Relaxed structures from a DFT study of Y on Hf's site at the I2 stacking fault on (0001) in Hf (P63/mmc)

They can include metastable forms and reference structures, such as a clean host or a free molecule. Learned potentials proposed many of the starting structures, and made any amorphous part.

A guest at one site (Hf119Y), relaxed in r2SCAN:
120
Lattice="9.5955 -5.54 0 0 11.08 0 -1.5993 -0.9233 25.3368" pbc="T T T"
Hf 6.392 -3.688 2.469
Hf 1.592 -0.918 2.467
Hf 4.798 -0.931 2.469
Hf 8.003 -0.918 2.468
Hf 0.001 1.838 2.467
Hf 3.208 1.852 2.469
Hf 6.391 1.85 2.469
Hf 1.593 4.621 2.469
Hf 4.798 4.61 2.469
Hf 8.004 4.621 2.467
Hf 0.002 7.38 2.469
Hf 3.207 7.39 2.468
Hf 4.797 -2.771 4.998
Hf 7.992 -2.767 4.979
Hf -0.002 -0.001 5.012
Hf 3.201 0.002 4.979
Hf 6.395 -0.001 4.977
Hf 1.603 2.771 4.979
Hf 4.798 2.77 4.999
Hf 7.996 2.764 4.979
Hf -0.001 5.54 4.998
Hf 3.197 5.539 4.977
Hf 6.392 5.543 4.979
Hf 1.6 8.305 4.979
Hf 6.423 -3.706 7.526
Hf 1.654 -0.954 7.477
Hf 4.808 -0.912 7.519
Hf 7.982 -0.919 7.519
Hf 3.176 1.833 7.526
Hf 6.403 1.832 7.519
Hf 0.001 1.91 7.477
Hf 1.614 4.62 7.519
Hf 4.788 4.629 7.519
Hf 7.941 4.585 7.478
Hf 0.002 7.416 7.526
Hf 3.195 7.373 7.519
Y -0.001 0 10.049
Hf 4.8 -2.772 10.059
Hf 7.967 -2.719 10.079
Hf 3.257 0 10.079
Hf 6.396 -0.001 10.076
Hf 7.965 2.718 10.078
Hf 1.629 2.821 10.079
Hf 4.795 2.769 10.059
Hf -0.001 5.543 10.059
Hf 3.197 5.54 10.076
Hf 6.336 5.54 10.078
Hf 1.628 8.259 10.079
Hf 3.192 -1.841 12.636
Hf 6.389 -1.847 12.646
Hf 4.803 0.931 12.646
Hf 8.001 0.917 12.646
Hf 0.001 3.685 12.636
Hf 3.208 3.694 12.646
Hf 6.406 3.699 12.637
Hf 1.595 6.457 12.646
Hf 4.794 6.471 12.646
Hf 7.963 -4.597 12.702
Hf 1.634 0.944 12.7
Hf 0 9.194 12.702
Hf 6.384 -3.687 15.197
Hf 1.602 -0.926 15.191
Hf 4.793 -0.919 15.187
Hf 7.993 -0.93 15.187
Hf 6.403 1.847 15.187
Hf -0.001 1.851 15.191
Hf 3.209 1.853 15.197
Hf 1.601 4.61 15.187
Hf 4.801 4.621 15.187
Hf 7.991 4.614 15.191
Hf -0.001 7.373 15.197
Hf 3.191 7.387 15.187
Hf 7.997 -4.617 17.732
Hf 3.199 -1.847 17.722
Hf 6.397 -1.844 17.724
Hf 1.602 0.925 17.731
Hf 4.801 0.924 17.724
Hf 7.996 0.922 17.724
Hf 0 3.694 17.722
Hf 3.201 3.696 17.724
Hf 6.398 3.694 17.722
Hf 1.602 6.462 17.724
Hf 4.796 6.464 17.724
Hf 0 9.234 17.732
Hf 6.396 -3.693 20.24
Hf 1.598 -0.924 20.239
Hf 4.796 -0.924 20.238
Hf 7.995 -0.924 20.24
Hf -0.001 1.846 20.239
Hf 3.199 1.847 20.241
Hf 6.396 1.846 20.239
Hf 1.598 4.615 20.238
Hf 4.797 4.617 20.239
Hf 7.994 4.616 20.241
Hf -0.001 7.386 20.24
Hf 3.197 7.386 20.24
Hf 7.997 -4.614 22.766
Hf 3.199 -1.845 22.764
Hf 6.395 -1.847 22.764
Hf 1.599 0.923 22.766
Hf 4.801 0.922 22.764
Hf 7.997 0.926 22.765
Hf 0.002 3.693 22.764
Hf 3.199 3.697 22.764
Hf 6.394 3.692 22.765
Hf 1.598 6.462 22.764
Hf 4.801 6.463 22.765
Hf 0.003 9.233 22.766
Hf 6.397 -3.693 25.283
Hf 1.598 -0.923 25.283
Hf 4.796 -0.924 25.282
Hf 7.995 -0.923 25.277
Hf 0 1.846 25.283
Hf 3.199 1.847 25.278
Hf 6.397 1.846 25.283
Hf 1.598 4.616 25.282
Hf 4.797 4.617 25.283
Hf 7.994 4.615 25.277
Hf 0 7.386 25.283
Hf 3.198 7.386 25.277

A guest at one site (Hf119Y), relaxed in r2SCAN:
120
Lattice="9.5955 -5.54 0 0 11.08 0 -1.5993 -0.9233 25.3368" pbc="T T T"
Hf 6.398 -3.693 2.459
Hf 1.597 -0.926 2.46
Hf 4.802 -0.926 2.459
Hf 7.996 -0.922 2.477
Hf -0.003 1.846 2.46
Hf 3.199 1.847 2.497
Hf 6.403 1.846 2.46
Hf 1.599 4.622 2.459
Hf 4.8 4.622 2.46
Hf 7.999 4.618 2.477
Hf 0.001 7.387 2.459
Hf 3.199 7.386 2.477
Hf 4.806 -2.778 4.982
Hf 7.984 -2.775 4.982
Hf 3.198 -0.062 4.959
Hf 0.019 0.011 4.987
Hf 6.376 0.011 4.987
Hf 1.545 2.801 4.959
Hf 4.85 2.8 4.959
Hf 8.006 2.765 4.983
Hf 3.198 5.516 4.987
Hf -0.002 5.551 4.982
Hf 6.398 5.551 4.983
Hf 1.589 8.302 4.982
Hf 6.398 -3.693 7.532
Hf 1.582 -0.969 7.531
Hf 4.817 -0.969 7.531
Hf 7.996 -0.922 7.522
Y 3.199 1.847 7.513
Hf -0.048 1.855 7.531
Hf 6.447 1.855 7.531
Hf 8 4.619 7.523
Hf 1.569 4.656 7.531
Hf 4.83 4.656 7.531
Hf 0.001 7.387 7.532
Hf 3.2 7.385 7.522
Hf 4.792 -2.783 10.083
Hf 7.987 -2.761 10.083
Hf 3.198 -0.051 10.119
Hf 0.009 0.005 10.077
Hf 6.388 0.005 10.077
Hf 1.555 2.795 10.119
Hf 4.841 2.795 10.119
Hf 8.004 2.779 10.083
Hf -0.014 5.542 10.083
Hf 3.198 5.529 10.077
Hf 6.409 5.542 10.083
Hf 1.603 8.297 10.083
Hf 8.003 -4.612 12.643
Hf 6.39 -1.843 12.642
Hf 1.599 0.923 12.648
Hf 4.799 0.923 12.648
Hf 7.99 0.928 12.642
Hf 3.199 3.695 12.648
Hf 1.599 6.456 12.642
Hf 4.799 6.456 12.642
Hf 0.008 9.237 12.643
Hf 3.199 -1.853 12.653
Hf -0.005 3.697 12.653
Hf 6.403 3.697 12.653
Hf 6.396 -3.693 15.186
Hf 1.599 -0.924 15.191
Hf 4.797 -0.925 15.191
Hf 7.99 -0.922 15.189
Hf -0.001 1.846 15.191
Hf 3.197 1.846 15.191
Hf 6.396 1.847 15.191
Hf 1.598 4.617 15.191
Hf 4.798 4.615 15.191
Hf 7.999 4.618 15.189
Hf 0 7.386 15.186
Hf 3.197 7.381 15.189
Hf 7.997 -4.616 17.72
Hf 3.199 -1.847 17.721
Hf 6.398 -1.847 17.721
Hf 1.6 0.924 17.722
Hf 4.799 0.924 17.721
Hf 7.997 0.924 17.72
Hf 0 3.694 17.721
Hf 3.2 3.694 17.721
Hf 6.399 3.694 17.723
Hf 1.6 6.464 17.721
Hf 4.799 6.464 17.72
Hf 0.001 9.234 17.72
Hf 6.396 -3.696 20.236
Hf 1.598 -0.926 20.237
Hf 4.795 -0.923 20.236
Hf 7.997 -0.923 20.236
Hf -0.003 1.847 20.237
Hf 3.199 1.847 20.237
Hf 6.396 1.844 20.236
Hf 1.598 4.614 20.236
Hf 4.795 4.617 20.236
Hf 7.997 4.617 20.237
Hf -0.003 7.387 20.236
Hf 3.199 7.387 20.236
Hf 7.998 -4.616 22.764
Hf 3.199 -1.845 22.764
Hf 6.398 -1.846 22.757
Hf 1.6 0.924 22.759
Hf 4.798 0.924 22.764
Hf 7.997 0.924 22.763
Hf 0.001 3.693 22.764
Hf 3.199 3.693 22.764
Hf 6.398 3.694 22.758
Hf 1.6 6.464 22.757
Hf 4.798 6.463 22.763
Hf 0.001 9.234 22.764
Hf 6.396 -3.687 25.276
Hf 1.599 -0.914 25.28
Hf 4.804 -0.927 25.276
Hf 7.989 -0.927 25.276
Hf 0.008 1.841 25.28
Hf 3.189 1.841 25.279
Hf 6.396 1.854 25.276
Hf 1.599 4.624 25.276
Hf 4.803 4.612 25.276
Hf 7.989 4.613 25.277
Hf 0.005 7.382 25.276
Hf 3.192 7.383 25.276

A guest at one site (Hf119Y), relaxed in r2SCAN:
120
Lattice="9.5955 -5.54 0 0 11.08 0 -1.5993 -0.9233 25.3368" pbc="T T T"
Hf 6.399 -3.693 2.475
Hf 1.585 -0.969 2.476
Hf 4.814 -0.969 2.476
Hf 7.991 -0.919 2.474
Y 3.2 1.847 2.474
Hf -0.047 1.857 2.476
Hf 6.446 1.857 2.476
Hf 8.003 4.62 2.475
Hf 1.568 4.654 2.476
Hf 4.831 4.654 2.476
Hf 0.001 7.388 2.475
Hf 3.2 7.38 2.474
Hf 4.801 -2.783 5.004
Hf 7.983 -2.768 5.004
Hf 3.198 -0.056 5.03
Hf 0.016 0.009 5
Hf 6.379 0.009 4.999
Hf 1.55 2.797 5.03
Hf 4.846 2.798 5.03
Hf 8.008 2.772 5.004
Hf -0.01 5.549 5.004
Hf 3.197 5.52 4.999
Hf 6.405 5.549 5.004
Hf 1.595 8.298 5.004
Hf 6.398 -3.693 7.543
Hf 1.596 -0.926 7.54
Hf 4.803 -0.926 7.54
Hf 7.996 -0.922 7.533
Hf -0.004 1.845 7.54
Hf 3.2 1.847 7.506
Hf 6.403 1.845 7.54
Hf 1.599 4.623 7.54
Hf 4.799 4.623 7.54
Hf 7.998 4.618 7.533
Hf 0.001 7.387 7.543
Hf 3.199 7.386 7.533
Hf 4.796 -2.771 10.079
Hf 7.995 -2.769 10.079
Hf -0.003 -0.002 10.081
Hf 3.198 0.006 10.077
Hf 6.4 -0.002 10.08
Hf 1.604 2.766 10.077
Hf 4.792 2.767 10.077
Hf 7.996 2.771 10.079
Hf -0.002 5.539 10.079
Hf 3.198 5.543 10.08
Hf 6.398 5.539 10.079
Hf 1.6 8.308 10.079
Hf 7.997 -4.617 12.643
Hf 3.199 -1.846 12.641
Hf 6.398 -1.846 12.643
Hf 1.601 0.924 12.642
Hf 4.798 0.924 12.64
Hf 7.997 0.923 12.643
Hf 0.001 3.693 12.641
Hf 3.199 3.693 12.64
Hf 6.397 3.693 12.642
Hf 1.6 6.463 12.643
Hf 4.798 6.464 12.643
Hf 0 9.234 12.643
Hf 6.396 -3.696 15.183
Hf 1.598 -0.925 15.183
Hf 4.795 -0.923 15.182
Hf 7.998 -0.923 15.183
Hf -0.002 1.847 15.183
Hf 3.199 1.847 15.184
Hf 6.396 1.844 15.182
Hf 1.598 4.614 15.182
Hf 4.795 4.617 15.182
Hf 7.996 4.617 15.183
Hf -0.002 7.387 15.183
Hf 3.199 7.388 15.183
Hf 7.998 -4.616 17.717
Hf 3.198 -1.845 17.717
Hf 6.397 -1.846 17.712
Hf 1.601 0.924 17.714
Hf 4.798 0.924 17.717
Hf 7.997 0.924 17.716
Hf 0.001 3.692 17.717
Hf 3.199 3.693 17.717
Hf 6.397 3.693 17.711
Hf 1.6 6.463 17.712
Hf 4.799 6.464 17.716
Hf 0.001 9.235 17.717
Hf 6.396 -3.687 20.23
Hf 1.598 -0.914 20.233
Hf 4.802 -0.927 20.229
Hf 7.99 -0.926 20.229
Hf 0.007 1.841 20.233
Hf 3.19 1.842 20.232
Hf 6.396 1.852 20.229
Hf 1.598 4.622 20.229
Hf 4.802 4.613 20.229
Hf 7.989 4.612 20.229
Hf 0.005 7.383 20.23
Hf 3.192 7.382 20.229
Hf 7.997 0.924 22.748
Hf 4.799 6.464 22.748
Hf 7.992 -4.618 22.751
Hf 3.202 -1.85 22.75
Hf 6.397 -1.846 22.765
Hf 1.6 0.924 22.79
Hf 4.804 0.922 22.751
Hf -0.001 3.698 22.75
Hf 3.2 3.699 22.751
Hf 6.398 3.694 22.765
Hf 1.6 6.462 22.765
Hf -0.003 9.23 22.751
Hf 1.598 -0.981 25.249
Hf -0.051 1.875 25.249
Hf 3.248 1.875 25.248
Hf 6.385 -3.694 25.273
Hf -1.582 -0.913 25.278
Hf 4.778 -0.913 25.277
Hf 7.99 -0.913 25.272
Hf 6.408 1.846 25.273
Hf 1.598 4.594 25.277
Hf 4.802 4.627 25.273
Hf -0.007 7.377 25.273
Hf 3.204 7.376 25.272

A guest at one site (Hf119Y), relaxed in r2SCAN:
120
Lattice="9.5955 -5.54 0 0 11.08 0 -1.5993 -0.9233 25.3368" pbc="T T T"
Hf 6.416 -3.703 2.481
Hf 1.65 -0.951 2.511
Hf 4.81 -0.923 2.486
Hf 7.992 -0.912 2.486
Hf 3.181 1.837 2.481
Hf 6.392 1.837 2.486
Hf 0.001 1.905 2.511
Hf 1.606 4.627 2.486
Hf 4.787 4.617 2.486
Hf 7.948 4.589 2.511
Hf 0.001 7.408 2.481
Hf 3.206 7.377 2.486
Hf 4.798 -2.771 4.994
Hf 7.992 -2.767 5.007
Hf -0.001 -0.001 4.97
Hf 3.203 0.001 5.007
Hf 6.396 0 5.009
Hf 1.602 2.773 5.007
Hf 4.796 2.769 4.994
Hf 7.994 2.764 5.007
Hf -0.001 5.541 4.994
Hf 3.198 5.539 5.009
Hf 6.391 5.541 5.007
Hf 1.6 8.305 5.007
Hf 6.392 -3.69 7.536
Hf 1.593 -0.918 7.533
Hf 4.799 -0.929 7.535
Hf 8.002 -0.919 7.535
Hf 0.001 1.838 7.533
Hf 6.392 1.85 7.536
Hf 3.205 1.851 7.536
Hf 1.595 4.621 7.535
Hf 4.798 4.611 7.536
Hf 8.005 4.622 7.533
Hf 0.001 7.381 7.536
Hf 3.205 7.39 7.535
Hf 4.797 -2.77 10.078
Hf 7.996 -2.771 10.074
Hf 0 0 10.077
Hf 3.197 0 10.073
Hf 6.396 0 10.075
Hf 1.598 2.769 10.073
Hf 4.797 2.77 10.079
Hf 7.996 2.77 10.074
Hf -0.001 5.54 10.078
Hf 3.198 5.54 10.075
Hf 6.397 5.54 10.074
Hf 1.598 8.31 10.074
Hf 7.996 -4.615 12.639
Hf 3.199 -1.845 12.639
Hf 6.397 -1.847 12.639
Hf 1.6 0.924 12.638
Hf 4.799 0.923 12.639
Hf 7.996 0.925 12.639
Hf 0.001 3.693 12.639
Hf 3.199 3.695 12.639
Hf 6.397 3.694 12.64
Hf 1.599 6.464 12.639
Hf 4.799 6.462 12.639
Hf 0.001 9.232 12.639
Hf 6.397 -3.695 15.182
Hf 1.597 -0.924 15.182
Hf 4.797 -0.924 15.18
Hf 7.995 -0.924 15.177
Hf -0.002 1.845 15.182
Hf 3.197 1.846 15.178
Hf 6.396 1.847 15.182
Hf 1.598 4.616 15.18
Hf 4.798 4.615 15.182
Hf 7.995 4.616 15.18
Hf -0.001 7.387 15.182
Hf 3.198 7.386 15.177
Hf 7.997 -4.625 17.715
Hf 3.199 -1.852 17.711
Hf 6.403 -1.843 17.711
Hf 1.605 0.927 17.711
Hf 4.794 0.927 17.711
Hf 7.997 0.918 17.711
Hf -0.004 3.697 17.711
Hf 3.199 3.688 17.711
Hf 6.406 3.698 17.715
Hf 1.605 6.467 17.711
Hf 4.793 6.467 17.711
Hf -0.007 9.238 17.715
Hf 6.393 -3.69 20.223
Hf 1.603 -0.923 20.223
Hf 4.797 -0.924 20.22
Hf 7.996 -0.922 20.236
Hf 0.003 1.85 20.223
Hf 3.196 1.845 20.236
Hf 6.395 1.841 20.223
Hf 1.599 4.616 20.22
Hf 4.792 4.617 20.223
Hf 0 7.381 20.223
Hf 3.199 7.386 20.236
Hf 7.995 4.616 20.262
Hf 7.997 -4.558 22.73
Hf 6.347 3.665 22.73
Hf 0.051 9.205 22.73
Hf 3.211 -1.846 22.753
Hf 6.392 -1.835 22.753
Hf 1.581 0.913 22.759
Hf 4.792 0.914 22.753
Hf 7.997 0.945 22.759
Hf 0.007 3.704 22.753
Hf 3.187 3.693 22.753
Hf 1.607 6.454 22.753
Hf 4.817 6.453 22.759
Hf 6.381 -3.648 25.283
Hf 1.646 -0.934 25.283
Hf 4.797 -0.923 25.284
Hf 7.996 -0.917 25.283
Hf 3.192 1.843 25.283
Hf 6.364 1.81 25.283
Hf 0.014 1.892 25.283
Hf 1.599 4.616 25.284
Hf 4.749 4.606 25.283
Y 7.996 4.616 25.283
Hf 0.032 7.35 25.283
Hf 3.203 7.383 25.283
